Relaxed structures: Zr4CoPt

Films of Zr4CoPt with (100) faces were cut to different thicknesses. Each has the bulk's composition, and bare surfaces. The in-plane lattice was held at the bulk's, and all atoms relaxed.

Zr4CoPt (I422), relaxed in r2SCAN+rVV10:
{"group": "I422", "cell": {"a": 6.503, "c": 5.428}, "sites": [["Co", "2a", 0, 0, 0], ["Pt", "2b", 0, 0, 0.5], ["Zr", "8j", 0.1642, 0.3358, 0.75]]}

The (100) surface of Zr4CoPt (I422), 6.5 Å film, relaxed in r2SCAN:
12
Lattice="6.5192 0 0 0 5.4538 0 0 0 18.3546" pbc="T T F"
Zr 1.306 1.565 6.687
Zr 5.213 3.889 6.687
Pt 3.26 0 7.498
Co 3.26 2.727 7.626
Zr 5.5 1.307 8.611
Zr 1.019 4.147 8.611
Zr 2.24 1.42 9.744
Zr 4.279 4.034 9.744
Co 0 0 10.728
Pt 0 2.727 10.856
Zr 4.566 1.162 11.668
Zr 1.954 4.292 11.668

The (100) surface of Zr4CoPt (I422), 6.5 Å film, relaxed in PBEsol:
12
Lattice="6.4823 0 0 0 5.3405 0 0 0 18.3546" pbc="T T F"
Zr 1.251 1.526 6.72
Zr 5.231 3.814 6.72
Pt 3.241 0 7.485
Co 3.241 2.67 7.604
Zr 5.462 1.276 8.627
Zr 1.021 4.065 8.627
Zr 2.221 1.395 9.727
Zr 4.262 3.946 9.727
Co 0 0 10.751
Pt 0 2.67 10.87
Zr 4.492 1.144 11.635
Zr 1.99 4.196 11.635

The (100) surface of Zr4CoPt (I422), 6.5 Å film, relaxed in r2SCAN+rVV10:
12
Lattice="6.5027 0 0 0 5.4294 0 0 0 18.3546" pbc="T T F"
Zr 1.299 1.556 6.682
Zr 5.204 3.874 6.682
Pt 3.251 0 7.501
Co 3.251 2.715 7.629
Zr 5.487 1.302 8.611
Zr 1.015 4.128 8.611
Zr 2.236 1.413 9.744
Zr 4.267 4.016 9.744
Co 0 0 10.726
Pt 0 2.715 10.853
Zr 4.551 1.159 11.673
Zr 1.952 4.271 11.673

The (100) surface of Zr4CoPt (I422), 9.7 Å film, relaxed in r2SCAN:
18
Lattice="6.5192 0 0 0 5.4538 0 0 0 21.5962" pbc="T T F"
Zr 1.446 1.635 6.579
Zr 5.073 3.819 6.579
Pt 3.26 0 7.602
Co 3.26 2.727 7.815
Zr 5.582 1.322 8.42
Zr 0.937 4.132 8.42
Zr 2.076 1.348 9.712
Zr 4.444 4.106 9.712
Co 0 0 10.798
Pt 0 2.727 10.798
Zr 4.444 1.348 11.884
Zr 2.076 4.106 11.884
Zr 0.937 1.322 13.176
Zr 5.582 4.132 13.176
Co 3.26 2.727 13.782
Pt 3.26 0 13.995
Zr 5.073 1.635 15.017
Zr 1.446 3.819 15.017

The (100) surface of Zr4CoPt (I422), 9.7 Å film, relaxed in PBEsol:
18
Lattice="6.4823 0 0 0 5.3405 0 0 0 21.5962" pbc="T T F"
Zr 1.312 1.57 6.682
Zr 5.171 3.771 6.682
Pt 3.241 0 7.538
Co 3.241 2.67 7.717
Zr 5.504 1.28 8.564
Zr 0.978 4.061 8.564
Zr 2.171 1.332 9.743
Zr 4.311 4.008 9.743
Co 0 0 10.798
Pt 0 2.67 10.798
Zr 4.311 1.332 11.853
Zr 2.171 4.008 11.853
Zr 0.978 1.28 13.032
Zr 5.504 4.061 13.032
Co 3.241 2.67 13.88
Pt 3.241 0 14.058
Zr 5.171 1.57 14.914
Zr 1.312 3.771 14.914

The (100) surface of Zr4CoPt (I422), 9.7 Å film, relaxed in r2SCAN+rVV10:
18
Lattice="6.5027 0 0 0 5.4294 0 0 0 21.5962" pbc="T T F"
Zr 1.428 1.624 6.588
Zr 5.074 3.806 6.588
Pt 3.251 0 7.597
Co 3.251 2.715 7.807
Zr 5.563 1.315 8.445
Zr 0.939 4.115 8.445
Zr 2.088 1.345 9.719
Zr 4.415 4.085 9.719
Co 0 0 10.798
Pt 0 2.715 10.798
Zr 4.415 1.345 11.877
Zr 2.088 4.085 11.877
Zr 0.939 1.315 13.152
Zr 5.563 4.115 13.152
Co 3.251 2.715 13.789
Pt 3.251 0 13.999
Zr 5.074 1.624 15.008
Zr 1.428 3.806 15.008

The (100) surface of Zr4CoPt (I422), 13.0 Å film, relaxed in r2SCAN:
24
Lattice="6.5192 0 0 0 5.4538 0 0 0 24.8378" pbc="T T F"
Zr 1.37 1.612 6.623
Zr 5.149 3.842 6.623
Pt 3.26 0 7.528
Co 3.26 2.727 7.735
Zr 5.542 1.312 8.515
Zr 0.977 4.142 8.515
Zr 2.141 1.361 9.698
Zr 4.379 4.093 9.698
Pt 0 2.727 10.817
Co 0 0 10.868
Zr 4.339 1.35 11.825
Zr 2.181 4.104 11.825
Zr 1.079 1.377 13.012
Zr 5.44 4.077 13.012
Pt 3.26 0 14.021
Co 3.26 2.727 13.97
Zr 5.4 1.366 15.14
Zr 1.119 4.088 15.14
Zr 2.282 1.415 16.322
Zr 4.237 4.039 16.322
Co 0 0 17.102
Pt 0 2.727 17.31
Zr 4.63 1.115 18.215
Zr 1.889 4.339 18.215

The (100) surface of Zr4CoPt (I422), 13.0 Å film, relaxed in PBEsol:
24
Lattice="6.4823 0 0 0 5.3405 0 0 0 24.8378" pbc="T T F"
Zr 1.277 1.549 6.7
Zr 5.205 3.792 6.7
Pt 3.241 0 7.512
Co 3.241 2.67 7.685
Zr 5.485 1.274 8.583
Zr 0.998 4.067 8.583
Zr 2.168 1.343 9.718
Zr 4.315 3.998 9.718
Pt 0 2.67 10.827
Co 0 0 10.895
Zr 4.304 1.315 11.817
Zr 2.178 4.025 11.817
Zr 1.063 1.355 13.021
Zr 5.419 3.986 13.021
Co 3.241 2.67 13.943
Pt 3.241 0 14.011
Zr 5.409 1.328 15.119
Zr 1.074 4.013 15.119
Zr 2.244 1.396 16.254
Zr 4.239 3.944 16.254
Co 0 0 17.152
Pt 0 2.67 17.326
Zr 4.518 1.121 18.138
Zr 1.964 4.219 18.138

The (100) surface of Zr4CoPt (I422), 13.0 Å film, relaxed in r2SCAN+rVV10:
24
Lattice="6.5027 0 0 0 5.4294 0 0 0 24.8378" pbc="T T F"
Zr 1.359 1.602 6.631
Zr 5.143 3.827 6.631
Pt 3.251 0 7.536
Co 3.251 2.715 7.739
Zr 5.526 1.305 8.531
Zr 0.977 4.124 8.531
Zr 2.146 1.355 9.709
Zr 4.357 4.074 9.709
Pt 0 2.715 10.817
Co 0 0 10.865
Zr 4.323 1.346 11.83
Zr 2.179 4.083 11.83
Zr 1.072 1.368 13.008
Zr 5.431 4.061 13.008
Pt 3.251 0 14.021
Co 3.251 2.715 13.972
Zr 5.397 1.36 15.128
Zr 1.106 4.07 15.128
Zr 2.275 1.409 16.307
Zr 4.228 4.02 16.307
Co 0 0 17.099
Pt 0 2.715 17.302
Zr 4.611 1.113 18.207
Zr 1.892 4.317 18.207
